Relaxed structures: P-62m Pt2Ge(10-10) on P-421c Pd4S(100)

5 cells of Pt2Ge(10-10) on 4 of Pd4S(100), with [1-213] along [011]; the film is strained by +1.0% and −4.3% in the plane and +3.2% along its normal. The learned potential PET-MAD placed the film on the substrate, for up to three pairs of terminations. DFT then relaxed up to 6 Å on each side of the interface, with the rest of the substrate held and the rest of the film rigid, and the same atoms of each slab alone.

The interface (30 Ge, 80 Pd, 60 Pt and 20 S atoms), relaxed in r2SCAN+rVV10:
190
Lattice="5.1356 5.5993 0 -10.2712 11.1986 0 0 0 38.4" pbc="T T F"
S -2.421 3.042 7.343
S 2.715 3.042 7.343
S -7.556 8.642 7.343
S -2.421 8.642 7.343
Pd -1.263 4.874 8.224
Pd 3.873 4.874 8.224
Pd -6.398 10.473 8.224
Pd -1.263 10.473 8.224
Pd -0.651 2.087 8.442
Pd -5.786 7.687 8.442
Pd -0.651 7.686 8.442
Pd -5.787 13.286 8.442
Pd -3.215 6.825 8.621
Pd 1.921 6.825 8.621
Pd -8.35 12.424 8.621
Pd -3.215 12.424 8.621
Pd 1.306 4.008 8.895
Pd -3.829 9.607 8.895
Pd 1.306 9.607 8.895
Pd -3.829 15.207 8.895
S 0.151 0.277 9.761
S -4.984 5.876 9.761
S 0.151 5.876 9.761
S -4.984 11.475 9.761
Pd -1.593 3.659 10.596
Pd -6.728 9.258 10.596
Pd -1.593 9.258 10.596
Pd -6.728 14.857 10.596
Pd -1.744 6.45 11.028
Pd 3.391 6.45 11.028
Pd -6.88 12.05 11.028
Pd -1.744 12.05 11.028
Pd 0.799 2.11 11.182
Pd -4.337 7.71 11.182
Pd 0.799 7.709 11.182
Pd -4.337 13.309 11.182
Pd -4.059 4.847 11.612
Pd 1.077 4.847 11.612
Pd -9.195 10.447 11.612
Pd -4.059 10.447 11.612
S -2.545 2.806 12.454
S -7.68 8.405 12.454
S -2.545 8.405 12.454
S -7.68 14.004 12.454
Pd -1.192 4.717 13.144
Pd 3.944 4.717 13.144
Pd -6.328 10.317 13.144
Pd -1.192 10.317 13.144
Pd -0.757 1.918 13.579
Pd -5.893 7.517 13.579
Pd -0.757 7.517 13.579
Pd -5.893 13.116 13.579
Pd -3.325 6.481 13.763
Pd 1.81 6.481 13.763
Pd -8.461 12.081 13.763
Pd -3.325 12.081 13.763
Pd -3.772 9.287 14.133
Pd 1.383 3.693 14.195
Pd 1.361 9.27 14.152
Pd -3.761 14.902 14.174
S -0.01 5.625 14.932
S -5.176 5.656 14.87
S -5.144 11.273 14.948
S -10.236 11.207 14.97
Pd -1.415 3.664 15.736
Pd -6.463 9.329 15.671
Pd -1.376 9.277 15.716
Pd -6.425 14.901 15.717
Pd -6.978 12.114 16.117
Pd -1.768 6.438 16.23
Pd 3.315 6.383 16.202
Pd -1.769 12.03 16.191
Pd -4.318 13.117 16.342
Pd 0.719 1.873 16.415
Pd 0.757 7.543 16.384
Pd -4.372 7.582 16.361
Pd -4.009 4.838 16.593
Pd -3.935 10.294 16.649
Pd 1.091 4.72 16.779
Pd -9.024 10.296 16.812
S 2.535 2.907 17.357
S -7.536 8.392 17.402
S 2.653 8.24 17.484
S -2.445 8.315 17.514
Pd -6.38 10.337 18.368
Pd -1.275 4.531 18.463
Pd 4.123 4.616 18.508
Pd -1.413 10.131 18.529
Pd -6.035 13.069 18.532
Pd -0.805 1.711 18.767
Pd -3.414 6.43 18.834
Pd -6.127 7.224 18.837
Pd -3.667 11.815 18.808
Pd -0.772 7.319 18.892
Pd 1.158 9.294 18.891
Pd 1.767 6.301 18.961
Pd 1.256 3.413 19.148
Pd -3.976 9.148 19.159
Pd -8.775 11.626 19.245
Pd -3.553 14.484 19.289
Ge -2.596 4.693 20.661
Ge -5.659 14.527 20.661
Pt 0.007 10.972 20.771
Ge -4.823 11.17 20.805
Pt -0.189 5.357 20.866
Pt -6.154 9.07 20.902
Pt 2.604 4.615 21.003
Ge 3.349 6.897 21.027
Ge -4.003 7.64 21.007
Pt -6.94 12.406 20.987
Pt 1.06 7.931 21.1
Pt -1.704 8.675 21.083
Pt -2.515 12.185 21.247
Pt 0.544 2.016 21.316
Pt -8.796 10.042 21.628
Pt -1.703 3.297 22.543
Pt -2.595 6.306 22.582
Pt -3.768 9.783 22.681
Pt -4.781 13.119 22.687
Ge 0.644 4.022 22.883
Ge -1.446 10.623 22.879
Pt 4.397 5.473 23.011
Ge -0.471 7.439 22.99
Ge -7.558 8.413 23.002
Pt -5.293 7.306 23.097
Ge -8.608 11.957 23.141
Pt -7.36 14.152 23.143
Pt 1.711 6.248 23.155
Pt 0.866 9.718 23.183
Pt -6.347 10.766 23.171
Pt 0.133 2.108 24.638
Pt -0.804 5.339 24.6
Pt -1.881 8.747 24.62
Pt -9.013 9.838 24.636
Pt -2.878 12.047 24.601
Ge -2.983 4.519 25.13
Ge 3.136 6.661 25.062
Ge -4.043 7.818 25.086
Ge -5.045 11.179 25.104
Ge -6.069 14.588 25.097
Pt 1.747 4.389 25.32
Pt 0.741 7.799 25.303
Pt -6.445 8.851 25.279
Pt -0.303 11.136 25.301
Pt -7.458 12.284 25.32
Pt -1.363 3.259 26.707
Pt 4.8 5.499 26.707
Pt -2.39 6.619 26.707
Pt -3.417 9.978 26.707
Pt -4.445 13.338 26.707
Ge 1.101 2.028 26.935
Ge 0.074 5.387 26.935
Ge -0.953 8.747 26.935
Ge -8.143 9.867 26.935
Ge -1.98 12.107 26.935
Pt 2.171 6.478 27.311
Pt -5.019 7.598 27.311
Pt 1.144 9.838 27.311
Pt -6.046 10.958 27.311
Pt -7.073 14.317 27.311
Pt -0.286 1.827 28.875
Pt -1.313 5.187 28.875
Pt -2.34 8.546 28.875
Pt -3.367 11.906 28.875
Pt -4.394 15.265 28.875
Ge -2.543 2.908 28.992
Ge 3.62 5.147 28.992
Ge -3.57 6.267 28.992
Ge -4.597 9.627 28.992
Ge -5.624 12.986 28.992
Pt 1.331 4.264 29.247
Pt 0.304 7.623 29.247
Pt -6.886 8.743 29.247
Pt -0.723 10.983 29.247
Pt -7.913 12.103 29.247
Pt -3.563 4.402 30.687
Pt 2.6 6.641 30.687
Pt -4.59 7.761 30.687
Pt -5.617 11.121 30.687
Pt -6.644 14.48 30.687
Pt -0.881 3.506 31.033
Pt -1.908 6.865 31.033
Pt -2.935 10.225 31.033
Pt -10.125 11.345 31.033
Pt -3.962 13.585 31.033
Ge 1.313 2.379 31.057
Ge 0.286 5.738 31.057
Ge -0.741 9.098 31.057
Ge -7.931 10.218 31.057
Ge -1.768 12.457 31.057

The strained slab of P-62m Pt2Ge(10-10) alone (30 Ge and 60 Pt atoms), relaxed in r2SCAN+rVV10:
90
Lattice="5.1356 5.5993 0 -10.2712 11.1986 0 0 0 24" pbc="T T F"
Ge -2.628 4.564 6.908
Ge 3.534 6.805 6.905
Ge -3.66 7.921 6.909
Ge -4.68 11.287 6.905
Ge -5.713 14.64 6.908
Pt 2.361 4.586 7.003
Pt -4.83 5.7 7.004
Pt 1.335 7.944 7.004
Pt -5.855 9.069 7.004
Pt -6.882 12.419 7.005
Pt 0.707 2.104 7.34
Pt -0.321 5.464 7.343
Pt -1.349 8.813 7.344
Pt -8.539 9.935 7.344
Pt -2.374 12.19 7.34
Pt -1.59 3.064 8.721
Pt 4.573 5.306 8.718
Pt -2.618 6.423 8.724
Pt -3.644 9.788 8.718
Pt -4.672 13.142 8.725
Ge 0.727 3.991 9.008
Ge -0.3 7.348 9.013
Ge -7.49 8.47 9.014
Ge -1.326 10.711 9.002
Ge -8.517 11.83 9.005
Pt 1.981 6.284 9.18
Pt -5.209 7.406 9.178
Pt 0.952 9.641 9.181
Pt -6.238 10.762 9.182
Pt -7.264 14.123 9.179
Pt 0.261 1.973 10.652
Pt -0.766 5.33 10.653
Pt -1.794 8.696 10.652
Pt -8.984 9.815 10.652
Pt -2.82 12.049 10.652
Ge -2.93 4.423 11.153
Ge 3.234 6.661 11.153
Ge -3.956 7.78 11.152
Ge -4.984 11.141 11.154
Ge -6.011 14.499 11.153
Pt 1.817 4.357 11.321
Pt 0.787 7.716 11.322
Pt -6.402 8.836 11.322
Pt -0.238 11.078 11.319
Pt -7.429 12.197 11.321
Pt -1.335 3.166 12.74
Pt 4.828 5.406 12.74
Pt -2.362 6.526 12.74
Pt -3.389 9.885 12.74
Pt -4.416 13.245 12.74
Ge 1.13 1.935 12.967
Ge 0.103 5.294 12.967
Ge -0.925 8.654 12.967
Ge -8.114 9.774 12.967
Ge -1.952 12.013 12.967
Pt 2.2 6.385 13.343
Pt -4.99 7.505 13.343
Pt 1.172 9.745 13.343
Pt -6.018 10.865 13.343
Pt -7.045 14.224 13.343
Pt -0.258 1.734 14.907
Pt -1.285 5.094 14.907
Pt -2.312 8.453 14.907
Pt -3.339 11.813 14.907
Pt -4.366 15.172 14.907
Ge -2.514 2.814 15.025
Ge 3.649 5.054 15.025
Ge -3.541 6.174 15.025
Ge -4.568 9.534 15.025
Ge -5.596 12.893 15.025
Pt 1.359 4.17 15.28
Pt 0.332 7.53 15.28
Pt -6.858 8.65 15.28
Pt -0.695 10.89 15.28
Pt -7.885 12.009 15.28
Pt -3.534 4.309 16.719
Pt 2.628 6.548 16.719
Pt -4.561 7.668 16.719
Pt -5.589 11.028 16.719
Pt -6.616 14.387 16.719
Ge 1.341 2.285 17.089
Pt -0.852 3.413 17.066
Ge 0.314 5.645 17.089
Pt -1.88 6.772 17.066
Ge -0.713 9.005 17.089
Ge -7.903 10.124 17.089
Pt -2.907 10.132 17.066
Pt -10.097 11.252 17.066
Ge -1.74 12.364 17.089
Pt -3.934 13.492 17.066

The interface (30 Ge, 80 Pd, 60 Pt and 20 S atoms), relaxed in r2SCAN+rVV10:
190
Lattice="5.1356 5.5993 0 -10.2712 11.1986 0 0 0 38.4" pbc="T T F"
Pd -1.748 5.065 7.482
Pd 3.388 5.065 7.482
Pd -6.883 10.664 7.482
Pd -1.748 10.664 7.482
Pd -1.003 2.45 7.883
Pd -6.139 8.049 7.883
Pd -1.003 8.049 7.883
Pd -6.139 13.648 7.883
Pd 0.961 4.241 8.177
Pd -4.175 9.841 8.177
Pd 0.961 9.841 8.177
Pd -4.175 15.44 8.177
Pd -3.467 7.224 8.292
Pd 1.669 7.224 8.292
Pd -8.602 12.823 8.292
Pd -3.467 12.823 8.292
S -0.218 0.487 8.706
S -5.353 6.087 8.706
S -0.218 6.087 8.706
S -5.353 11.686 8.706
Pd -2.02 3.959 9.901
Pd 3.116 3.959 9.901
Pd -7.155 9.558 9.901
Pd -2.02 9.558 9.901
Pd -1.78 6.71 10.379
Pd 3.356 6.71 10.379
Pd -6.916 12.309 10.379
Pd -1.78 12.309 10.379
Pd 0.556 2.837 10.653
Pd -4.334 5.594 10.717
Pd 0.802 5.594 10.717
Pd -4.579 8.436 10.653
Pd 0.556 8.436 10.653
Pd -9.469 11.193 10.717
Pd -4.334 11.193 10.717
Pd -4.579 14.035 10.653
S -2.579 2.82 11.775
S 2.556 2.82 11.775
S -7.715 8.419 11.775
S -2.579 8.419 11.775
Pd -1.192 4.717 12.454
Pd 3.944 4.717 12.454
Pd -6.328 10.317 12.454
Pd -1.192 10.317 12.454
Pd -0.757 1.918 12.889
Pd -5.893 7.517 12.889
Pd -0.757 7.517 12.889
Pd -5.893 13.116 12.889
Pd -3.325 6.481 13.073
Pd 1.81 6.481 13.073
Pd -8.461 12.081 13.073
Pd -3.325 12.081 13.073
Pd 1.376 3.682 13.507
Pd -3.76 9.281 13.507
Pd 1.376 9.281 13.507
Pd -3.76 14.88 13.507
S -5.128 5.592 14.295
S -0.016 5.617 14.253
S -10.26 11.19 14.286
S -5.166 11.205 14.262
Pd -6.516 14.856 14.934
Pd -1.373 3.698 14.981
Pd -1.327 9.321 15.014
Pd -6.482 9.294 15.053
Pd -1.823 6.558 15.436
Pd -1.843 12.118 15.435
Pd 3.319 6.453 15.489
Pd -6.964 12.038 15.537
Pd -4.381 7.487 15.633
Pd 0.763 7.489 15.634
Pd -4.456 13.09 15.685
Pd 0.677 1.841 15.761
Pd 1.188 4.697 16.067
Pd -9.034 10.268 16.121
Pd -3.982 10.326 16.097
Pd -3.944 4.682 16.207
S -2.536 2.77 16.721
S -7.725 13.939 16.688
S -2.597 8.457 16.76
S -2.612 13.972 16.803
Pd 4.027 4.494 17.452
Pd -1.231 4.83 17.458
Pd -1.387 10.351 17.583
Pd -6.697 10.207 17.805
Pd -5.824 7.467 17.993
Pd -0.568 7.796 18.086
Pd -3.416 12.268 18.229
Pd 2.066 6.51 18.289
Pd -6.267 13.064 18.305
Pd -3.058 6.795 18.398
Pd -8.915 11.931 18.422
Pd 1.596 3.669 18.582
Pd -0.841 2.533 18.669
Pd -3.856 9.464 18.658
S -4.812 5.461 18.898
Pd 1.681 9.22 18.853
S -0.019 5.801 19.043
S 4.26 5.898 19.105
Pd -4.001 14.824 19.14
S -5.251 11.221 19.231
Pt -1.415 11.373 20.364
Pt -4.757 7.902 20.659
Pt -6.575 9.925 20.716
Pt -7.834 13.458 20.724
Pt 1.568 5.275 20.774
Pt -0.432 8.747 20.753
Ge -8.795 11.144 20.826
Ge -2.735 13.383 20.755
Ge 0.082 3.113 20.916
Pt -3.446 5.447 20.958
Ge -1.255 6.477 20.993
Ge -2.843 9.407 20.958
Pt -5.093 12.735 20.988
Pt 2.773 7.947 21.099
Pt -5.952 15.78 21.055
Pt -3.14 11.366 22.53
Pt -1.174 4.577 22.588
Pt -0.034 1.284 22.69
Ge 2.847 5.938 22.796
Pt 0.535 6.972 22.804
Ge 1.642 9.267 22.812
Ge -5.386 10.482 22.846
Pt -4.056 14.717 22.79
Ge -4.282 7.143 22.927
Pt -6.564 8.174 22.913
Pt -0.443 10.572 22.899
Pt -7.609 11.606 22.944
Ge -6.43 13.915 22.851
Pt 1.49 3.684 23.021
Pt -2.014 8.123 23.011
Pt -1.947 2.418 24.487
Pt 4.265 4.683 24.509
Pt -2.898 5.771 24.526
Pt -3.961 9.23 24.53
Pt -4.954 12.486 24.482
Ge -0.693 6.689 24.908
Ge -1.777 10.208 24.902
Ge -8.966 11.241 24.916
Ge -2.827 13.581 24.889
Ge 0.214 3.334 24.985
Pt 1.653 5.632 25.097
Pt 0.602 8.99 25.122
Pt -5.556 6.777 25.156
Pt -6.552 10.149 25.164
Pt -7.562 13.49 25.153
Pt -0.359 1.214 26.564
Pt -1.386 4.574 26.564
Pt -2.413 7.933 26.564
Pt -3.44 11.293 26.564
Pt -4.467 14.652 26.564
Ge 3.34 4.685 26.792
Ge -3.85 5.805 26.792
Ge 2.313 8.045 26.792
Ge -4.877 9.165 26.792
Ge -5.904 12.524 26.792
Pt 1.243 3.594 27.168
Pt 0.215 6.954 27.168
Pt -6.974 8.074 27.168
Pt -0.812 10.313 27.168
Pt -8.002 11.433 27.168
Pt -1.436 2.646 28.732
Pt -2.463 6.006 28.732
Pt -3.49 9.365 28.732
Pt -4.517 12.725 28.732
Pt -5.544 16.084 28.732
Ge 0.821 1.566 28.849
Ge -0.206 4.925 28.849
Ge -1.233 8.285 28.849
Ge -8.423 9.405 28.849
Ge -2.261 11.644 28.849
Pt 2.083 5.809 29.104
Pt -5.107 6.929 29.104
Pt 1.056 9.168 29.104
Pt -6.134 10.288 29.104
Pt -7.161 13.648 29.104
Pt 0.814 3.431 30.544
Pt -0.213 6.79 30.544
Pt -1.24 10.15 30.544
Pt -8.43 11.27 30.544
Pt -2.268 13.51 30.544
Pt -0.841 0.967 30.89
Pt -1.868 4.327 30.89
Ge 3.128 4.334 30.914
Ge -4.062 5.454 30.914
Pt -2.895 7.686 30.89
Ge 2.101 7.694 30.914
Ge -5.089 8.814 30.914
Pt -3.922 11.046 30.89
Ge -6.116 12.173 30.914
Pt -4.949 14.405 30.89
